Relaxed structures: P-62m Pt2Ge(10-10) on I41/amd ScVO4(101)

4 cells of Pt2Ge(10-10) on 3 of ScVO4(101), with [0001] along [010]; the film is strained by +2.0% and −4.5% in the plane and +1.9% along its normal. The learned potential PET-MAD placed the film on the substrate, for up to three pairs of terminations. DFT then relaxed up to 6 Å on each side of the interface, with the rest of the substrate held and the rest of the film rigid, and the same atoms of each slab alone.

The interface (24 Ge, 96 O, 48 Pt, 24 Sc and 24 V atoms), relaxed in r2SCAN+rVV10:
216
Lattice="-4.0377 5.4402 0 -8.976 -10.8804 0 0 0 43.2" pbc="T T F"
O -9.092 -8.463 7.102
O -10.742 -6.25 7.105
O -7.446 -3.023 7.102
O -9.096 -0.809 7.105
O -3.412 -0.809 7.105
O -5.799 2.417 7.102
Sc -11.709 -4.469 7.347
Sc -6.025 -4.469 7.347
Sc -4.379 0.971 7.347
O -7.74 -5.741 7.617
O -6.094 -0.301 7.617
O -0.411 -0.3 7.617
O -10.142 -3.311 7.8
O -4.458 -3.311 7.8
O -2.812 2.129 7.8
V -10.408 -7.723 7.87
V -8.761 -2.283 7.87
V -3.078 -2.283 7.87
V -7.638 -5.667 9.262
V -5.992 -0.227 9.262
V -0.308 -0.227 9.262
O -11.915 -4.625 9.353
O -6.231 -4.625 9.353
O -4.585 0.815 9.353
O -10.268 -7.62 9.602
O -8.622 -2.18 9.602
O -2.938 -2.18 9.602
O -7.46 -7.181 10.015
O -9.034 -5.056 10.016
O -5.814 -1.741 10.015
O -7.388 0.384 10.016
O -1.704 0.384 10.016
O -4.168 3.7 10.015
Sc -10.405 -3.502 10.327
Sc -4.721 -3.502 10.327
Sc -3.075 1.938 10.327
Sc -9.296 -6.899 11.429
Sc -7.65 -1.459 11.429
Sc -1.967 -1.459 11.429
O -8.277 -8.72 11.8
O -10.744 -5.398 11.8
O -5.06 -5.398 11.8
O -6.631 -3.28 11.8
O -3.414 0.042 11.8
O -4.985 2.161 11.8
O -9.463 -2.805 12.03
O -3.779 -2.805 12.03
O -2.133 2.635 12.03
O -7.797 -5.787 12.517
O -6.151 -0.347 12.517
O -0.468 -0.347 12.517
V -12.113 -4.772 12.583
V -6.429 -4.772 12.583
V -4.783 0.668 12.583
V -10.917 -8.103 13.718
V -9.271 -2.662 13.718
V -3.587 -2.663 13.718
O -9.549 -7.087 13.784
O -7.903 -1.647 13.784
O -2.219 -1.647 13.784
O -11.921 -4.629 14.271
O -6.237 -4.629 14.271
O -4.591 0.811 14.271
O -6.602 -7.488 14.529
O -9.079 -4.15 14.529
O -4.955 -2.048 14.529
O -7.433 1.29 14.529
O -1.749 1.29 14.529
O -3.309 3.392 14.529
Sc -8.075 -5.994 14.853
Sc -6.429 -0.553 14.853
Sc -0.746 -0.553 14.853
Sc -10.917 -3.884 15.988
Sc -5.234 -3.884 15.988
Sc -3.587 1.556 15.988
O -8.353 -7.829 16.312
O -9.913 -5.728 16.312
O -6.707 -2.389 16.312
O -8.267 -0.288 16.312
O -2.583 -0.288 16.312
O -5.061 3.051 16.312
O -12.755 -5.248 16.57
O -7.071 -5.248 16.57
O -5.425 0.192 16.57
V -9.722 -7.215 17.123
O -9.443 -2.79 17.058
O -3.76 -2.79 17.058
V -8.075 -1.775 17.123
V -2.392 -1.775 17.123
O -2.114 2.65 17.058
V -12.563 -5.106 18.259
V -6.88 -5.106 18.259
O -11.195 -4.091 18.325
O -5.511 -4.091 18.325
V -5.234 0.334 18.259
O -3.865 1.35 18.325
O -9.548 -7.085 18.819
O -7.896 -1.644 18.813
O -2.212 -1.642 18.815
O -6.684 -6.602 19.041
O -8.266 -4.502 19.04
O -5.053 -1.164 19.038
O -0.925 0.948 19.04
O -6.603 0.95 19.051
O -3.397 4.287 19.056
Sc -9.73 -3.006 19.374
Sc -4.031 -2.991 19.401
Sc -2.386 2.449 19.415
Sc -8.578 -6.36 20.523
Sc -6.863 -0.893 20.479
Sc -1.224 -0.891 20.507
O -4.286 -4.844 20.828
O -2.63 0.639 20.848
O -7.489 -8.146 20.864
O -10.004 -4.838 20.87
O -5.84 -2.704 20.851
O -4.225 2.75 20.866
O -8.694 -2.342 21.135
O -10.353 -7.75 21.164
O -3.079 -2.2 21.152
O -12.76 -5.199 21.54
O -7.082 -5.216 21.491
O -5.372 0.179 21.499
V -5.666 -4.22 21.613
V -4.019 1.24 21.64
V -11.362 -4.196 21.671
V -8.518 -2.131 22.796
O -7.182 -1.081 22.838
V -10.199 -7.581 22.868
O -8.821 -6.534 22.866
V -2.906 -2.134 22.854
O -1.532 -1.112 22.971
O -5.58 -4.169 23.273
O -3.914 1.286 23.303
O -11.26 -4.1 23.364
O -11.554 -6.878 23.54
O -5.853 -6.922 23.489
O -6.661 1.797 23.496
Sc -7.258 -5.466 23.583
Sc -5.657 0.046 23.637
O -9.917 -9.052 23.715
Sc -12.993 -5.451 23.669
O -8.236 -3.613 23.728
O -4.27 -1.491 23.722
Pt -11.034 -4.013 25.571
Ge -8.672 -3.374 25.63
Pt -4.215 -1.403 25.878
Pt -9.686 -8.874 26.015
Pt -8.925 -5.889 26.027
Pt -7.226 -1.376 26.026
Ge -3.063 0.841 26.133
Ge -1.811 -2.079 26.333
Pt -5.742 0.913 26.337
Ge -6.88 -7.121 26.377
Pt -3.885 4.83 26.479
Pt -5.344 -5.228 26.725
Ge -10.85 -7.146 27.411
Ge -5.755 -2.821 27.413
Pt -7.722 -4.242 27.803
Pt -3.954 2.344 27.842
Pt -10.634 -4.723 28.079
Pt -3.362 -3.159 28.1
Ge -7.497 -0.245 28.24
Ge -9.094 -9.796 28.265
Pt -8.478 -7.373 28.326
Pt -2.179 -0.339 28.312
Pt -4.891 -0.567 28.409
Pt -9.634 -2.018 28.548
Pt -5.439 -4.824 29.731
Pt -7.12 -2.282 29.689
Pt -1.896 2.183 29.707
Pt -3.906 4.425 29.78
Ge -9.126 -3.86 30.079
Ge -5.951 3.102 30.059
Ge -7.226 -6.421 30.181
Ge -3.721 0.584 30.209
Pt -10.024 -6.187 30.397
Pt -6.548 0.538 30.415
Pt -8.108 -9.158 30.513
Pt -4.516 -2.287 30.536
Pt -7.286 -4.255 31.813
Pt -9.305 -1.535 31.813
Pt -1.789 -0.175 31.813
Pt -3.808 2.545 31.813
Ge -9.95 -8.433 32.01
Ge -11.968 -5.713 32.01
Ge -4.452 -4.353 32.01
Ge -6.471 -1.633 32.01
Pt -8.094 -6.952 32.376
Pt -10.113 -4.232 32.376
Pt -2.596 -2.872 32.376
Pt -4.615 -0.152 32.376
Pt -5.613 -5.11 33.936
Pt -7.632 -2.39 33.936
Pt -2.135 1.691 33.936
Pt -4.153 4.411 33.936
Ge -8.214 -4.935 34.071
Ge -10.232 -2.215 34.071
Ge -2.716 -0.855 34.071
Ge -4.735 1.865 34.071
Pt -8.23 -9.161 34.324
Pt -10.249 -6.441 34.324
Pt -4.752 -2.361 34.324
Pt -6.771 0.359 34.324
Pt -7.687 -6.651 35.761
Pt -9.706 -3.931 35.761
Pt -2.189 -2.571 35.761
Pt -4.208 0.149 35.761
Ge -9.771 -8.2 36.104
Ge -11.79 -5.48 36.104
Ge -4.273 -4.12 36.104
Pt -6.784 -3.875 36.121
Ge -6.292 -1.4 36.104
Pt -8.803 -1.155 36.121
Pt -1.287 0.205 36.121
Pt -3.306 2.925 36.121

The strained slab of P-62m Pt2Ge(10-10) alone (24 Ge and 48 Pt atoms), relaxed in r2SCAN+rVV10:
72
Lattice="-4.0377 5.4402 0 -8.976 -10.8804 0 0 0 24" pbc="T T F"
Ge -3.116 1.293 6.816
Ge -7.329 -6.209 6.912
Pt -9.582 -5.339 6.958
Ge -9.012 -2.833 6.972
Pt -3.621 -1.167 7.009
Pt -7.154 -1.141 6.954
Pt -7.433 -8.66 7.107
Pt -5.536 1.043 7.111
Pt -10.288 -7.968 7.249
Ge -5.379 3.479 7.293
Pt -12.321 -5.963 7.513
Pt -5.29 -5.06 7.569
Ge -5.499 -2.679 7.839
Pt -7.592 -4.045 8.617
Pt -1.867 0.133 8.662
Pt -3.252 -3.201 8.933
Ge -8.826 -9.423 9.04
Pt -8.384 -6.896 9.178
Pt -5.029 -0.546 9.239
Ge -7.54 -0.242 9.219
Pt -4.111 2.26 9.204
Ge -11.073 -6.982 9.343
Pt -10.332 -4.499 9.405
Pt -9.536 -1.81 9.38
Pt -5.395 -4.651 10.678
Pt -7.022 -2.248 10.674
Pt -1.857 1.872 10.801
Pt -4.083 4.626 10.774
Ge -5.901 3.019 10.982
Ge -3.741 0.364 11.106
Ge -7.172 -6.258 11.168
Ge -9.102 -3.514 11.209
Pt -4.35 -2.141 11.347
Pt -8.079 -9.047 11.404
Pt -6.587 0.528 11.414
Pt -10.069 -6.311 11.504
Pt -7.282 -4.205 12.792
Pt -9.3 -1.485 12.792
Pt -1.784 -0.125 12.792
Pt -3.803 2.595 12.792
Ge -9.945 -8.383 12.989
Ge -11.964 -5.663 12.989
Ge -4.447 -4.303 12.989
Ge -6.466 -1.583 12.989
Pt -8.089 -6.902 13.355
Pt -10.108 -4.182 13.355
Pt -2.591 -2.822 13.355
Pt -4.61 -0.102 13.355
Pt -5.608 -5.06 14.915
Pt -7.627 -2.34 14.915
Pt -2.13 1.74 14.915
Pt -4.149 4.46 14.915
Ge -8.209 -4.886 15.05
Ge -10.228 -2.166 15.05
Ge -2.711 -0.806 15.05
Ge -4.73 1.914 15.05
Pt -8.226 -9.112 15.303
Pt -10.244 -6.392 15.303
Pt -4.747 -2.312 15.303
Pt -6.766 0.409 15.303
Pt -7.682 -6.602 16.74
Pt -9.701 -3.882 16.74
Pt -2.184 -2.522 16.74
Pt -4.203 0.198 16.74
Ge -9.766 -8.151 17.083
Ge -11.785 -5.431 17.083
Ge -4.268 -4.071 17.083
Pt -6.779 -3.826 17.1
Ge -6.287 -1.35 17.083
Pt -8.798 -1.106 17.1
Pt -1.282 0.254 17.1
Pt -3.301 2.974 17.1
